Relaxed structures from a DFT study of the reaction H* + H* → H2(g) (recombinative desorption) at neighbouring atoms of two dimers in one row (Si-H and Si-H) on otherwise clean Si(001)-2×1, with one Sb atom in the nearest like top site that isn't bonded to the site

They can include metastable forms and reference structures, such as a clean host or a free molecule. Learned potentials proposed many of the starting structures, and made any amorphous part.

A slab (H34SbSi111, net moment 1 μB), relaxed in r2SCAN+rVV10 with the first 64 atoms held:
146
Lattice="15.3748 0 0 0 15.3748 0 0 0 22.5" pbc="T T F"
H 1.922 0.789 6
H 5.766 0.789 6
H 9.609 0.789 6
H 13.453 0.789 6
H 1.922 3.055 6
H 5.766 3.055 6
H 9.609 3.055 6
H 13.453 3.055 6
H 1.922 4.633 6
H 5.766 4.633 6
H 9.609 4.633 6
H 13.453 4.633 6
H 1.922 6.899 6
H 5.766 6.899 6
H 9.609 6.899 6
H 13.453 6.899 6
H 1.922 8.476 6
H 5.766 8.476 6
H 9.609 8.476 6
H 13.453 8.476 6
H 1.922 10.742 6
H 5.766 10.742 6
H 9.609 10.742 6
H 13.453 10.742 6
H 1.922 12.32 6
H 5.766 12.32 6
H 9.609 12.32 6
H 13.453 12.32 6
H 1.922 14.586 6
H 5.766 14.586 6
H 9.609 14.586 6
H 13.453 14.586 6
Si 1.922 1.922 6.968
Si 5.766 1.922 6.968
Si 9.609 1.922 6.968
Si 13.453 1.922 6.968
Si 1.922 5.766 6.968
Si 5.766 5.766 6.968
Si 9.609 5.766 6.968
Si 13.453 5.766 6.968
Si 1.922 9.609 6.968
Si 5.766 9.609 6.968
Si 9.609 9.609 6.968
Si 13.453 9.609 6.968
Si 1.922 13.453 6.968
Si 5.766 13.453 6.968
Si 9.609 13.453 6.968
Si 13.453 13.453 6.968
Si 0 1.922 8.327
Si 3.844 1.922 8.327
Si 7.687 1.922 8.327
Si 11.531 1.922 8.327
Si 0 5.766 8.327
Si 3.844 5.766 8.327
Si 7.687 5.766 8.327
Si 11.531 5.766 8.327
Si 0 9.609 8.327
Si 3.844 9.609 8.327
Si 7.687 9.609 8.327
Si 11.531 9.609 8.327
Si 0 13.453 8.327
Si 3.844 13.453 8.327
Si 7.687 13.453 8.327
Si 11.531 13.453 8.327
Si 3.869 0 9.686
Si 7.638 0.001 9.692
Si 11.542 0 9.688
Si 15.321 0 9.675
Si 3.902 3.842 9.678
Si 7.662 3.843 9.681
Si 11.58 3.845 9.685
Si 15.354 3.843 9.686
Si 3.868 7.687 9.683
Si 7.646 7.689 9.693
Si 11.551 7.688 9.685
Si 15.321 7.688 9.675
Si 3.902 11.533 9.676
Si 7.668 11.53 9.684
Si 11.581 11.528 9.686
Si 15.355 11.531 9.686
Si 1.897 0 10.937
Si 1.95 3.843 10.94
Si 9.623 3.848 10.946
Si 1.898 7.687 10.937
Si 1.951 11.533 10.939
Si 9.589 0.005 10.975
Si 9.603 7.69 10.973
Si 9.629 11.519 10.954
Si 5.745 0 11.145
Si 13.434 0 11.121
Si 5.782 3.836 11.134
Si 13.471 3.845 11.138
Si 5.746 7.688 11.136
Si 13.438 7.689 11.124
Si 5.781 11.538 11.13
Si 13.472 11.529 11.138
Si 1.923 1.92 12.265
Si 9.576 1.944 12.286
Si 1.921 5.766 12.265
Si 9.601 5.755 12.273
Si 1.923 9.609 12.263
Si 9.604 9.612 12.298
Si 9.575 13.438 12.274
Si 1.923 13.455 12.265
Si 13.469 1.913 12.532
Si 5.755 5.76 12.532
Si 13.463 5.772 12.534
Si 5.754 9.618 12.531
Si 13.467 9.604 12.54
Si 13.47 13.46 12.531
Si 5.77 1.921 12.556
Si 5.769 13.451 12.55
Si 0.11 1.809 13.802
Si 7.802 1.847 13.799
Si 3.739 2.027 13.8
Si 11.437 1.958 13.773
Si 3.738 5.657 13.797
Si 7.79 5.782 13.752
Si 11.425 5.772 13.757
Si 0.107 5.877 13.8
Si 0.112 9.497 13.799
Si 7.777 9.628 13.772
Si 11.445 9.605 13.791
Si 3.737 9.72 13.796
Si 3.74 13.348 13.798
Si 11.439 13.413 13.765
Si 7.797 13.492 13.799
Si 0.11 13.564 13.802
Si 2.853 0 14.535
Si 0.985 3.844 14.532
Si 2.858 7.688 14.531
Si 0.988 11.531 14.531
Si 10.454 15.369 14.542
Si 10.771 7.685 14.94
Si 10.759 11.521 14.947
Si 10.811 3.862 14.966
Si 8.373 7.703 14.972
Si 8.361 11.546 14.991
Si 8.242 15.357 15.192
Si 0.627 -0.001 15.267
Si 3.21 3.843 15.255
Si 0.634 7.687 15.262
Si 3.211 11.533 15.254
Sb 8.211 3.842 15.438
H 7.845 7.676 16.366
H 7.853 11.528 16.393

A slab (H34SbSi111, net moment 1 μB), relaxed in r2SCAN+rVV10 with the first 64 atoms held:
146
Lattice="15.3748 0 0 0 15.3748 0 0 0 22.5" pbc="T T F"
H 1.922 0.789 6
H 5.766 0.789 6
H 9.609 0.789 6
H 13.453 0.789 6
H 1.922 3.055 6
H 5.766 3.055 6
H 9.609 3.055 6
H 13.453 3.055 6
H 1.922 4.633 6
H 5.766 4.633 6
H 9.609 4.633 6
H 13.453 4.633 6
H 1.922 6.899 6
H 5.766 6.899 6
H 9.609 6.899 6
H 13.453 6.899 6
H 1.922 8.476 6
H 5.766 8.476 6
H 9.609 8.476 6
H 13.453 8.476 6
H 1.922 10.742 6
H 5.766 10.742 6
H 9.609 10.742 6
H 13.453 10.742 6
H 1.922 12.32 6
H 5.766 12.32 6
H 9.609 12.32 6
H 13.453 12.32 6
H 1.922 14.586 6
H 5.766 14.586 6
H 9.609 14.586 6
H 13.453 14.586 6
Si 1.922 1.922 6.968
Si 5.766 1.922 6.968
Si 9.609 1.922 6.968
Si 13.453 1.922 6.968
Si 1.922 5.766 6.968
Si 5.766 5.766 6.968
Si 9.609 5.766 6.968
Si 13.453 5.766 6.968
Si 1.922 9.609 6.968
Si 5.766 9.609 6.968
Si 9.609 9.609 6.968
Si 13.453 9.609 6.968
Si 1.922 13.453 6.968
Si 5.766 13.453 6.968
Si 9.609 13.453 6.968
Si 13.453 13.453 6.968
Si 0 1.922 8.327
Si 3.844 1.922 8.327
Si 7.687 1.922 8.327
Si 11.531 1.922 8.327
Si 0 5.766 8.327
Si 3.844 5.766 8.327
Si 7.687 5.766 8.327
Si 11.531 5.766 8.327
Si 0 9.609 8.327
Si 3.844 9.609 8.327
Si 7.687 9.609 8.327
Si 11.531 9.609 8.327
Si 0 13.453 8.327
Si 3.844 13.453 8.327
Si 7.687 13.453 8.327
Si 11.531 13.453 8.327
Si 3.897 0 9.674
Si 7.672 0 9.686
Si 11.576 0 9.695
Si 15.349 0 9.686
Si 3.866 3.843 9.686
Si 7.638 3.846 9.686
Si 11.556 3.845 9.681
Si 15.318 3.842 9.678
Si 3.901 7.687 9.676
Si 7.67 7.687 9.687
Si 11.573 7.687 9.694
Si 15.354 7.688 9.683
Si 3.863 11.531 9.684
Si 7.637 11.529 9.685
Si 11.554 11.53 9.681
Si 15.317 11.533 9.677
Si 1.947 -0.001 10.937
Si 1.896 3.842 10.939
Si 9.598 3.859 10.946
Si 1.949 7.687 10.937
Si 1.894 11.531 10.939
Si 9.596 11.518 10.946
Si 9.622 0.005 10.977
Si 9.621 7.684 10.976
Si 5.782 0 11.12
Si 13.472 -0.001 11.144
Si 5.747 3.846 11.14
Si 13.437 3.837 11.133
Si 5.783 7.687 11.128
Si 13.474 7.688 11.135
Si 5.743 11.527 11.134
Si 13.436 11.537 11.131
Si 1.922 1.92 12.265
Si 9.637 1.952 12.275
Si 1.925 5.765 12.264
Si 9.611 5.758 12.291
Si 1.925 9.608 12.264
Si 9.608 9.612 12.287
Si 9.632 13.433 12.273
Si 1.92 13.453 12.265
Si 5.751 1.913 12.533
Si 5.762 5.771 12.545
Si 13.471 5.761 12.53
Si 5.759 9.606 12.538
Si 13.471 9.615 12.53
Si 5.748 13.459 12.528
Si 13.452 1.921 12.55
Si 13.451 13.451 12.551
Si 3.735 1.812 13.802
Si 11.419 1.869 13.797
Si 0.106 2.027 13.799
Si 7.793 1.953 13.753
Si 0.111 5.654 13.798
Si 7.8 5.782 13.768
Si 11.448 5.764 13.771
Si 3.738 5.877 13.799
Si 3.739 9.501 13.797
Si 7.79 9.616 13.773
Si 11.449 9.614 13.772
Si 0.111 9.718 13.798
Si 0.105 13.345 13.8
Si 7.778 13.392 13.762
Si 11.421 13.503 13.797
Si 3.735 13.565 13.8
Si 0.992 -0.001 14.534
Si 2.856 3.846 14.532
Si 0.99 7.687 14.532
Si 2.857 11.532 14.53
Si 8.743 15.355 14.523
Si 10.799 7.69 14.929
Si 10.825 11.543 14.932
Si 10.9 3.831 14.963
Si 8.401 7.701 14.98
Si 8.433 11.512 15.005
Si 10.947 15.373 15.178
Si 3.217 0 15.266
Si 0.634 3.841 15.257
Si 3.213 7.69 15.258
Si 0.634 11.531 15.257
Sb 8.288 3.852 15.46
H 7.875 7.687 16.377
H 7.886 11.538 16.391

A slab (H34SbSi111, net moment 1 μB), relaxed in r2SCAN+rVV10 with the first 64 atoms held:
146
Lattice="15.3748 0 0 0 15.3748 0 0 0 25" pbc="T T F"
H 1.922 0.789 6
H 5.766 0.789 6
H 9.609 0.789 6
H 13.453 0.789 6
H 1.922 3.055 6
H 5.766 3.055 6
H 9.609 3.055 6
H 13.453 3.055 6
H 1.922 4.633 6
H 5.766 4.633 6
H 9.609 4.633 6
H 13.453 4.633 6
H 1.922 6.899 6
H 5.766 6.899 6
H 9.609 6.899 6
H 13.453 6.899 6
H 1.922 8.476 6
H 5.766 8.476 6
H 9.609 8.476 6
H 13.453 8.476 6
H 1.922 10.742 6
H 5.766 10.742 6
H 9.609 10.742 6
H 13.453 10.742 6
H 1.922 12.32 6
H 5.766 12.32 6
H 9.609 12.32 6
H 13.453 12.32 6
H 1.922 14.586 6
H 5.766 14.586 6
H 9.609 14.586 6
H 13.453 14.586 6
Si 1.922 1.922 6.968
Si 5.766 1.922 6.968
Si 9.609 1.922 6.968
Si 13.453 1.922 6.968
Si 1.922 5.766 6.968
Si 5.766 5.766 6.968
Si 9.609 5.766 6.968
Si 13.453 5.766 6.968
Si 1.922 9.609 6.968
Si 5.766 9.609 6.968
Si 9.609 9.609 6.968
Si 13.453 9.609 6.968
Si 1.922 13.453 6.968
Si 5.766 13.453 6.968
Si 9.609 13.453 6.968
Si 13.453 13.453 6.968
Si 0 1.922 8.327
Si 3.844 1.922 8.327
Si 7.687 1.922 8.327
Si 11.531 1.922 8.327
Si 0 5.766 8.327
Si 3.844 5.766 8.327
Si 7.687 5.766 8.327
Si 11.531 5.766 8.327
Si 0 9.609 8.327
Si 3.844 9.609 8.327
Si 7.687 9.609 8.327
Si 11.531 9.609 8.327
Si 0 13.453 8.327
Si 3.844 13.453 8.327
Si 7.687 13.453 8.327
Si 11.531 13.453 8.327
Si 3.868 0 9.685
Si 7.636 0 9.691
Si 11.542 0 9.687
Si 15.321 0 9.674
Si 3.903 3.842 9.678
Si 7.664 3.845 9.683
Si 11.58 3.846 9.686
Si 15.354 3.844 9.686
Si 3.868 7.687 9.683
Si 7.648 7.687 9.696
Si 11.55 7.688 9.687
Si 15.321 7.687 9.676
Si 3.9 11.533 9.675
Si 7.665 11.53 9.681
Si 11.582 11.528 9.684
Si 15.355 11.531 9.685
Si 1.896 0 10.937
Si 1.95 3.843 10.939
Si 1.898 7.687 10.937
Si 1.95 11.533 10.939
Si 9.627 11.521 10.947
Si 9.589 0.006 10.971
Si 9.624 3.855 10.95
Si 9.605 7.684 10.98
Si 5.743 0 11.145
Si 13.434 0 11.12
Si 5.783 3.837 11.135
Si 13.472 3.845 11.139
Si 5.747 7.687 11.137
Si 13.438 7.688 11.125
Si 5.78 11.538 11.128
Si 13.473 11.53 11.137
Si 1.923 1.921 12.266
Si 9.575 1.945 12.278
Si 1.923 5.766 12.264
Si 9.604 5.756 12.296
Si 1.922 9.609 12.262
Si 9.602 9.615 12.289
Si 9.573 13.438 12.269
Si 1.923 13.455 12.266
Si 13.467 1.913 12.531
Si 5.755 5.76 12.535
Si 13.466 5.772 12.537
Si 5.753 9.618 12.529
Si 13.467 9.605 12.538
Si 5.768 13.45 12.548
Si 13.468 13.46 12.53
Si 5.77 1.921 12.555
Si 0.108 1.809 13.802
Si 7.802 1.85 13.795
Si 3.739 2.027 13.8
Si 11.432 1.957 13.766
Si 3.737 5.655 13.798
Si 7.784 5.779 13.763
Si 11.439 5.768 13.781
Si 0.11 5.875 13.799
Si 0.111 9.498 13.798
Si 7.776 9.63 13.766
Si 11.441 9.612 13.78
Si 3.736 9.72 13.796
Si 3.74 13.347 13.798
Si 11.434 13.412 13.762
Si 7.796 13.49 13.796
Si 0.109 13.564 13.801
Si 2.855 -0.001 14.537
Si 0.987 3.842 14.533
Si 2.857 7.688 14.529
Si 0.988 11.531 14.531
Si 10.45 15.37 14.535
Si 10.767 7.692 14.921
Si 10.824 3.854 14.983
Si 8.37 7.706 14.969
Si 8.36 11.546 14.99
Si 10.76 11.522 14.953
Si 8.24 15.358 15.188
Si 0.629 -0.001 15.266
Si 3.211 3.842 15.257
Si 0.635 7.687 15.26
Si 3.21 11.533 15.255
Sb 8.213 3.836 15.444
H 7.847 7.693 16.366
H 7.848 11.527 16.39

A slab (H32SbSi111, net moment 1 μB), relaxed in r2SCAN+rVV10 with the first 64 atoms held:
144
Lattice="15.3748 0 0 0 15.3748 0 0 0 25" pbc="T T F"
H 1.922 0.789 6
H 5.766 0.789 6
H 9.609 0.789 6
H 13.453 0.789 6
H 1.922 3.055 6
H 5.766 3.055 6
H 9.609 3.055 6
H 13.453 3.055 6
H 1.922 4.633 6
H 5.766 4.633 6
H 9.609 4.633 6
H 13.453 4.633 6
H 1.922 6.899 6
H 5.766 6.899 6
H 9.609 6.899 6
H 13.453 6.899 6
H 1.922 8.476 6
H 5.766 8.476 6
H 9.609 8.476 6
H 13.453 8.476 6
H 1.922 10.742 6
H 5.766 10.742 6
H 9.609 10.742 6
H 13.453 10.742 6
H 1.922 12.32 6
H 5.766 12.32 6
H 9.609 12.32 6
H 13.453 12.32 6
H 1.922 14.586 6
H 5.766 14.586 6
H 9.609 14.586 6
H 13.453 14.586 6
Si 1.922 1.922 6.968
Si 5.766 1.922 6.968
Si 9.609 1.922 6.968
Si 13.453 1.922 6.968
Si 1.922 5.766 6.968
Si 5.766 5.766 6.968
Si 9.609 5.766 6.968
Si 13.453 5.766 6.968
Si 1.922 9.609 6.968
Si 5.766 9.609 6.968
Si 9.609 9.609 6.968
Si 13.453 9.609 6.968
Si 1.922 13.453 6.968
Si 5.766 13.453 6.968
Si 9.609 13.453 6.968
Si 13.453 13.453 6.968
Si 0 1.922 8.327
Si 3.844 1.922 8.327
Si 7.687 1.922 8.327
Si 11.531 1.922 8.327
Si 0 5.766 8.327
Si 3.844 5.766 8.327
Si 7.687 5.766 8.327
Si 11.531 5.766 8.327
Si 0 9.609 8.327
Si 3.844 9.609 8.327
Si 7.687 9.609 8.327
Si 11.531 9.609 8.327
Si 0 13.453 8.327
Si 3.844 13.453 8.327
Si 7.687 13.453 8.327
Si 11.531 13.453 8.327
Si 3.867 0 9.685
Si 7.635 0.002 9.688
Si 11.548 0.002 9.682
Si 15.322 0 9.674
Si 3.902 3.842 9.678
Si 7.662 3.843 9.68
Si 11.585 3.844 9.681
Si 15.355 3.844 9.686
Si 3.868 7.688 9.685
Si 7.649 7.686 9.697
Si 11.547 7.686 9.689
Si 15.319 7.687 9.678
Si 3.9 11.533 9.677
Si 7.665 11.531 9.683
Si 11.577 11.529 9.688
Si 15.352 11.531 9.687
Si 1.897 0.001 10.938
Si 1.951 3.844 10.94
Si 9.628 3.847 10.935
Si 1.897 7.688 10.938
Si 1.948 11.533 10.94
Si 9.592 0.01 10.955
Si 9.602 7.68 10.984
Si 9.622 11.524 10.954
Si 5.743 0.001 11.143
Si 13.436 0 11.118
Si 5.782 3.835 11.134
Si 13.473 3.844 11.138
Si 5.748 7.687 11.141
Si 13.434 7.688 11.131
Si 5.782 11.539 11.133
Si 13.469 11.53 11.142
Si 1.921 1.922 12.267
Si 9.574 1.943 12.266
Si 9.606 5.74 12.287
Si 1.921 5.767 12.266
Si 1.919 9.61 12.263
Si 9.604 9.613 12.298
Si 1.921 13.456 12.267
Si 9.576 13.452 12.262
Si 13.469 1.912 12.53
Si 5.749 5.757 12.537
Si 13.466 5.768 12.541
Si 5.742 9.618 12.537
Si 13.466 9.605 12.547
Si 13.469 13.464 12.533
Si 5.769 1.92 12.555
Si 5.764 13.455 12.551
Si 0.108 1.808 13.804
Si 7.805 1.845 13.789
Si 3.737 2.026 13.8
Si 11.43 1.953 13.757
Si 3.734 5.653 13.802
Si 7.783 5.744 13.757
Si 11.435 5.74 13.782
Si 0.11 5.874 13.803
Si 0.111 9.497 13.803
Si 7.762 9.629 13.781
Si 11.439 9.618 13.79
Si 3.728 9.721 13.801
Si 3.737 13.346 13.802
Si 11.432 13.434 13.762
Si 7.795 13.537 13.793
Si 0.108 13.564 13.803
Si 2.851 -0.001 14.536
Si 10.435 0.005 14.538
Si 0.985 3.841 14.537
Si 2.854 7.686 14.534
Si 0.986 11.531 14.535
Si 8.422 7.686 14.866
Si 10.741 7.678 14.869
Si 10.739 11.537 14.918
Si 8.414 11.569 14.88
Si 10.82 3.835 14.992
Si 8.226 0.001 15.221
Si 0.626 -0.001 15.269
Si 3.209 3.839 15.259
Si 0.632 7.685 15.265
Si 3.208 11.534 15.261
Sb 8.208 3.817 15.449
